Relaxed structures: amorphous Al35Zn35In30 oxide

A learned potential made each cell by melting and quenching, and DFT then relaxed it at 0 K.

A cell of the glass, with its volume free (Al15In13O57Zn15), relaxed in r2SCAN+rVV10:
100
Lattice="10.7038 0 0 0 10.7038 0 0 0 10.7038" pbc="T T T"
O 9.945 8.622 0.085
In 1.303 1.798 0.224
O 1.671 6.881 0.388
Al 6.792 5.72 0.603
O 3.354 1.39 0.94
O 3.476 4.461 0.872
Zn 9.175 6.961 0.877
O 6.367 1.741 1.143
In 1.328 4.876 1.14
O 7.182 7.347 1.206
O 5.633 9.687 1.183
Zn 8.535 1.684 1.291
Zn 4.978 3.078 1.278
Al 2.845 7.893 1.276
O 8.067 10.395 1.346
Al 9.73 9.781 1.404
O 10.542 0.65 1.474
O 6.039 4.725 1.832
O 4.386 7.355 1.873
O 10.255 5.8 2.002
O 1.576 2.702 2.124
Al 5.893 8.188 2.097
Al 6.153 0.374 2.256
Zn 4.071 5.536 2.472
O 1.938 8.659 2.591
Al 3.105 1.55 2.746
Zn 0.531 7.284 2.829
O 9.719 8.661 2.781
O 8.888 2.677 2.941
O 2.056 5.789 2.958
O 4.59 0.58 3.11
In 0.139 1.769 3.335
Zn 9.542 4.566 3.322
O 6.329 8.721 3.714
O 7.109 0.58 3.797
Zn 6.48 4.956 3.758
O 1.964 0.57 3.868
O 3.431 2.89 3.921
O 8.191 5.755 3.994
In 8.277 9.468 4.032
Al 2.089 9.484 4.112
O 4.703 5.533 4.311
Al 8.031 2.008 4.419
O 0.255 3.667 4.455
O 9.554 0.552 4.556
O 6.666 3.211 4.643
In 2.261 4.552 4.615
Zn 5.283 10.276 4.788
O 3.57 9.029 5.028
Zn 4.902 2.815 5.146
O 0.736 8.952 5.146
Zn 4.171 7.082 5.234
Zn 2.718 1.526 5.573
In 8.529 6.498 5.83
O 2.423 6.253 5.856
O 8.644 2.605 5.991
O 8.581 8.561 5.966
O 4.585 1.04 6.056
Zn 0.807 7.311 6.117
In 10.477 10.52 6.268
O 2.102 3.317 6.406
O 10.361 5.826 6.392
In 10.466 3.681 6.561
O 6.352 10.023 6.701
O 1.833 0.17 6.751
O 4.807 3.684 6.934
In 6.981 3.717 6.89
O 6.96 5.799 6.933
In 3.221 9.297 7.125
O 4.4 7.534 7.271
Al 7.805 9.365 7.38
O 0.041 1.8 7.507
Al 5.536 0.606 7.619
Al 3.267 3.493 7.752
Zn 2.767 6.448 7.788
O 9.078 10.464 7.791
O 1.614 8.073 7.925
Zn 8.812 1.707 8.026
O 6.74 1.96 8.003
Al 1.515 1.136 8.212
O 9.012 3.942 8.159
In 6.046 6.973 8.331
O 4.029 10.658 8.389
O 3.179 4.94 8.776
O 7.404 8.419 8.829
O 2.575 2.325 8.889
O 1.099 0.15 9.594
O 6.176 0.288 9.578
Al 6.589 2.009 9.917
Al 9.225 3.934 9.898
In 1.086 8.693 9.852
O 5.352 3.277 9.95
Al 4.329 4.697 10.052
O 5.54 5.988 10.052
O 8.348 2.373 10.178
O 0.163 3.633 10.544
Zn 7.219 9.514 10.471
In 4.239 10.619 10.475
O 8.354 5.281 10.638
O 3.018 9.006 10.642

A cell of the glass, with its volume free (Al15In13O57Zn15), relaxed in r2SCAN+rVV10:
100
Lattice="10.633 0 0 0 10.633 0 0 0 10.633" pbc="T T T"
O 4.401 1.248 0.043
Zn 10.105 4.881 0.239
O 4.81 6.72 0.177
In 2.822 7.497 0.441
In 9.24 9.186 0.639
O 7.766 7.667 0.688
In 7.727 1.333 0.799
Zn 0.245 1.473 0.897
Al 3.495 10.385 0.868
O 5.193 4.18 1.129
Zn 7.042 4.266 1.28
O 1.677 2.619 1.473
O 5.137 9.425 1.462
Al 2.292 4.319 1.604
O 8.637 5.169 1.607
Zn 4.66 2.312 1.799
O 2.434 9.046 1.849
O 0.621 4.937 1.865
Zn 4.804 5.946 2.006
O 2.805 6.078 2
O 9.304 2.231 2.12
O 10.299 8.189 2.073
O 7.874 10.21 2.096
O 6.596 2.3 2.209
O 3.576 0.658 2.48
O 0.525 0.305 2.715
Al 6.364 9.454 2.701
In 8.548 6.983 2.755
Al 0.905 9.229 2.77
O 3.364 3.578 2.995
In 9.87 4.024 3.211
Zn 1.253 6.275 3.33
Zn 9.332 0.624 3.403
In 2.011 1.795 3.397
O 6.717 7.83 3.434
O 5.206 5.619 3.799
Al 7.094 2.636 3.854
O 9.945 6.137 4.018
In 3.537 9.614 3.986
O 7.953 4.125 4.131
O 5.723 10.305 4.169
Al 4.425 4.111 4.302
O 1.454 8.807 4.385
O 0.756 3.106 4.492
O 9.3 9.666 4.596
O 5.556 2.779 4.674
O 8.078 1.504 4.794
Al 5.576 7.044 4.918
O 3.978 7.859 5.009
O 2.963 0.774 5.08
O 1.687 5.666 5.097
In 7.417 9.873 5.458
Zn 5.02 1.183 5.648
Al 1.651 3.95 5.839
O 3.522 3.977 5.81
Zn 7.514 4.923 5.825
Zn 10.354 6.07 5.975
O 6.465 8.155 6.05
In 0.115 9.26 6.025
O 5.724 5.696 6.206
Zn 2.603 7.009 6.166
Al 8.064 1.887 6.531
O 8.558 6.287 6.634
Al 2.499 0.983 6.792
O 6.787 0.717 6.947
O 1.776 2.524 7.112
O 0.439 4.583 7.077
Al 4.473 4.833 7.059
O 0.669 7.527 7.113
O 7.717 3.465 7.16
Al 7.621 7.598 7.216
O 8.736 9.033 7.181
O 1.465 10.284 7.283
O 4.136 0.881 7.419
O 9.498 1.319 7.353
O 3.241 5.866 7.735
Zn 10.577 2.792 7.932
O 5.204 3.912 8.377
In 8.795 10.491 8.638
Al 6.94 3.695 8.714
In 1.674 4.91 8.802
O 6.947 7.432 8.814
Al 0.124 7.456 8.823
In 5.521 0.942 8.894
Zn 1.75 9.906 9.142
O 10.423 9.066 9.444
O 9.579 6.366 9.52
O 7.088 2.195 9.602
O 0.234 3.535 9.697
O 1.478 6.806 9.721
O 6.934 10.191 9.74
O 7.279 4.892 9.913
Zn 4.708 4.895 10.013
Al 7.913 6.502 9.955
O 3.595 9.21 9.978
In 5.752 8.514 10.253
Zn 2.643 2.244 10.365
O 2.863 4.216 10.43
O 9.435 0.548 10.539
O 1.872 0.468 10.602

A cell of the glass, with its volume free (Al15In13O57Zn15), relaxed in r2SCAN+rVV10:
100
Lattice="10.5644 0 0 0 10.5644 0 0 0 10.5644" pbc="T T T"
Zn 9.976 7.868 0.134
O 4.946 0.211 0.161
O 6.018 8.326 0.166
Al 1.303 10.045 0.209
In 3.413 1.631 0.381
Al 4.091 4.395 0.373
Al 6.612 6.481 0.497
Zn 6.561 1.24 0.615
O 0.043 5.989 0.67
Zn 4.162 8.972 0.668
O 8.032 10.39 0.777
O 8.209 7.517 1.058
O 7.87 4.629 1.344
O 2.934 5.381 1.267
O 0.431 8.95 1.336
Al 7.215 8.949 1.389
O 2.015 0.545 1.508
O 4.427 3.055 1.502
In 1.283 4.447 2.046
O 6.033 6.591 2.231
O 7.031 2.042 2.328
In 9.2 6.067 2.257
Zn 4.065 6.375 2.396
O 3.503 8.263 2.415
Al 7.991 3.512 2.798
O 9.888 3.792 2.763
In 1.446 8.094 2.848
O 6.544 9.484 2.921
Zn 5.157 2.132 2.999
O 0.632 6.221 3.224
Zn 2.227 1.127 3.344
O 2.163 3.146 3.444
Zn 4.73 9.206 3.641
O 4.133 0.567 3.659
In 7.661 0.586 3.71
O 7.127 4.583 3.945
Al 6.189 6.061 3.908
O 4.449 5.492 4.15
O 8.642 6.848 4.057
O 9.191 9.853 4.127
O 8.542 2.444 4.331
Al 10.278 2.921 4.268
Zn 3.763 3.654 4.452
O 1.368 9.378 4.522
O 0.571 1.409 4.556
O 5.433 2.578 4.919
O 6.132 7.368 5.09
Al 0.005 10.38 5.064
In 7.921 8.49 5.227
In 10.35 6.219 5.255
O 1.84 6.916 5.507
O 4.06 8.863 5.54
O 6.912 0 5.629
O 0.158 4.015 5.564
In 4.79 0.737 5.768
In 7.193 3.645 5.836
Zn 3.294 5.731 5.813
Al 2.307 8.588 5.796
Zn 1.713 2.335 6.174
O 2.741 0.717 6.326
O 2.998 3.838 6.262
O 9.636 7.95 6.41
O 8.766 5.226 6.516
Al 5.206 7.868 6.627
O 10.133 10.467 6.766
Zn 8.322 0.754 6.956
O 8.563 2.639 7.121
Al 9.871 3.835 7.195
O 4.352 6.438 7.264
O 5.958 4.056 7.401
O 6.842 8.118 7.423
O 1.691 8.846 7.446
O 0.806 2.917 7.848
Al 10.476 9.016 7.82
O 5.025 0.783 7.904
In 8.436 6.735 7.911
Zn 2.711 4.143 8.112
O 4.39 8.764 8.12
In 3.024 10.418 8.21
Zn 5.445 2.576 8.466
Zn 5.58 5.541 8.501
Zn 2.873 7.469 8.664
O 7.911 10.508 8.654
O 9.82 4.673 8.83
O 1.99 5.789 8.853
O 10.038 7.604 8.853
In 6.095 9.639 8.916
Al 0.651 2.327 9.504
O 3.789 3.319 9.519
O 7.394 5.887 9.487
O 1.889 1.028 9.581
O 10.476 9.997 9.551
Al 0.64 5.229 9.797
Al 9.002 0.33 9.948
O 6.698 2.589 9.901
In 8.237 3.862 9.95
O 9.582 1.984 10.058
O 2.612 9.037 10.059
O 5.135 5.658 10.409
O 1.171 3.647 10.562
